Relaxed crystal structures

AgV2O6 (P-1), relaxed in r2SCANh:
{"group": "P-1", "cell": {"a": 5.011, "b": 3.571, "c": 6.691, "alpha": 86.94, "beta": 107.53, "gamma": 68.22}, "sites": [["Ag", "1a", 0, 0, 0], ["V", "2i", 0.6243, 0.2039, 0.3575], ["O", "2i", 0.9489, 0.0369, 0.298], ["O", "2i", 0.3465, 0.3735, 0.1252], ["O", "2i", 0.609, 0.7017, 0.4335]]}

NiVO4 (P-1), relaxed in r2SCAN+U:
{"group": "P-1", "cell": {"a": 4.412, "b": 5.471, "c": 4.783, "alpha": 91.17, "beta": 91.94, "gamma": 84.43}, "sites": [["Ni", "2i", 0.4923, 0.6431, 0.2457], ["V", "2i", 0.0541, 0.1638, 0.2494], ["O", "2i", 0.2637, 0.3739, 0.4233], ["O", "2i", 0.2249, 0.8835, 0.4175], ["O", "2i", 0.7376, 0.3823, 0.0889], ["O", "2i", 0.7698, 0.885, 0.0564]]}

AgVO4 (P-1), relaxed in r2SCAN+U:
{"group": "P-1", "cell": {"a": 4.815, "b": 6.02, "c": 4.895, "alpha": 93, "beta": 94.97, "gamma": 78.35}, "sites": [["Ag", "2i", 0.4975, 0.6555, 0.2558], ["V", "2i", 0.0475, 0.151, 0.2462], ["O", "2i", 0.2335, 0.336, 0.4156], ["O", "2i", 0.2114, 0.8892, 0.4355], ["O", "2i", 0.7533, 0.3814, 0.0888], ["O", "2i", 0.7867, 0.9234, 0.0377]]}

CuV2O6 (P-1), relaxed in r2SCAN+U:
{"group": "P-1", "cell": {"a": 5.221, "b": 3.598, "c": 6.673, "alpha": 86.5, "beta": 99.13, "gamma": 64.58}, "sites": [["Cu", "1a", 0, 0, 0], ["V", "2i", 0.5474, 0.2402, 0.3189], ["O", "2i", 0.8648, 0.0533, 0.2484], ["O", "2i", 0.2823, 0.4324, 0.1119], ["O", "2i", 0.5297, 0.7431, 0.3981]]}

AgV2O6 (Pbcn), relaxed in r2SCAN+U:
{"group": "Pbcn", "cell": {"a": 14.157, "b": 5.667, "c": 4.905}, "sites": [["Ag", "4c", 0, 0.1869, 0.25], ["V", "8d", 0.1676, 0.314, 0.7044], ["O", "8d", 0.1048, 0.4181, 0.4074], ["O", "8d", 0.0946, 0.1117, 0.8158], ["O", "8d", 0.2552, 0.1473, 0.5327]]}

AgV2O6 (C2/c), relaxed in r2SCAN+U:
{"group": "C2/c", "cell": {"a": 10.159, "b": 9.115, "c": 5.904, "beta": 105.14}, "sites": [["Ag", "4e", 0, 0.9104, 0.25], ["V", "8f", 0.3018, 0.0871, 0.2787], ["O", "8f", 0.1318, 0.0823, 0.199], ["O", "8f", 0.349, 0.2613, 0.2871], ["O", "8f", 0.3613, 0.9955, 0.0598]]}

AuV2O6 (P-1), relaxed in r2SCAN+U:
{"group": "P-1", "cell": {"a": 10.709, "b": 3.639, "c": 6.886, "alpha": 87.4, "beta": 91.65, "gamma": 83.73}, "sites": [["Au", "1a", 0, 0, 0], ["Au", "1e", 0.5, 0.5, 0], ["V", "2i", 0.244, 0.6265, 0.2732], ["V", "2i", 0.1944, 0.1221, 0.6235], ["O", "2i", 0.3951, 0.5798, 0.2297], ["O", "2i", 0.1604, 0.6926, 0.0562], ["O", "2i", 0.2197, 0.1345, 0.3363], ["O", "2i", 0.0531, 0.1449, 0.7397], ["O", "2i", 0.3096, 1.0673, 0.7744], ["O", "2i", 0.1962, 0.6253, 0.541]]}

CoVO4 (P-1), relaxed in r2SCAN+U:
{"group": "P-1", "cell": {"a": 4.305, "b": 5.358, "c": 4.75, "alpha": 88.73, "beta": 90.1, "gamma": 87.5}, "sites": [["Co", "2i", 0.4955, 0.6406, 0.245], ["V", "2i", 0.0422, 0.1683, 0.2483], ["O", "2i", 0.2681, 0.3855, 0.4157], ["O", "2i", 0.2255, 0.8847, 0.4174], ["O", "2i", 0.7362, 0.3795, 0.0868], ["O", "2i", 0.7625, 0.8755, 0.0676]]}

CuV2O6 (C2/c), relaxed in r2SCAN+U:
{"group": "C2/c", "cell": {"a": 9.147, "b": 3.523, "c": 13.148, "beta": 108.22}, "sites": [["Cu", "4a", 0, 0, 0], ["V", "8f", 0.2998, 0.564, 0.1679], ["O", "8f", 0.4613, 0.5449, 0.1328], ["O", "8f", 0.152, 0.5755, 0.0565], ["O", "8f", 0.302, 0.0601, 0.2132]]}

CuV2O6 (C2/c), relaxed in r2SCAN+U:
{"group": "C2/c", "cell": {"a": 9.657, "b": 8.596, "c": 5.927, "beta": 107.26}, "sites": [["Cu", "4e", 0, 0.9218, 0.25], ["V", "8f", 0.3014, 0.0906, 0.271], ["O", "8f", 0.1201, 0.0853, 0.1802], ["O", "8f", 0.3566, 0.2733, 0.2741], ["O", "8f", 0.3631, 0.9881, 0.0599]]}

CuV2O6 (P21/c), relaxed in r2SCAN+U:
{"group": "P2_1/a", "cell": {"a": 9.312, "b": 3.55, "c": 6.571, "beta": 105.65}, "sites": [["Cu", "2a", 0, 0, 0], ["V", "4e", 0.2864, 0.5604, 0.3237], ["O", "4e", 0.4464, 0.5356, 0.2555], ["O", "4e", 0.1469, 0.5774, 0.1055], ["O", "4e", 0.2859, 0.0569, 0.4123]]}
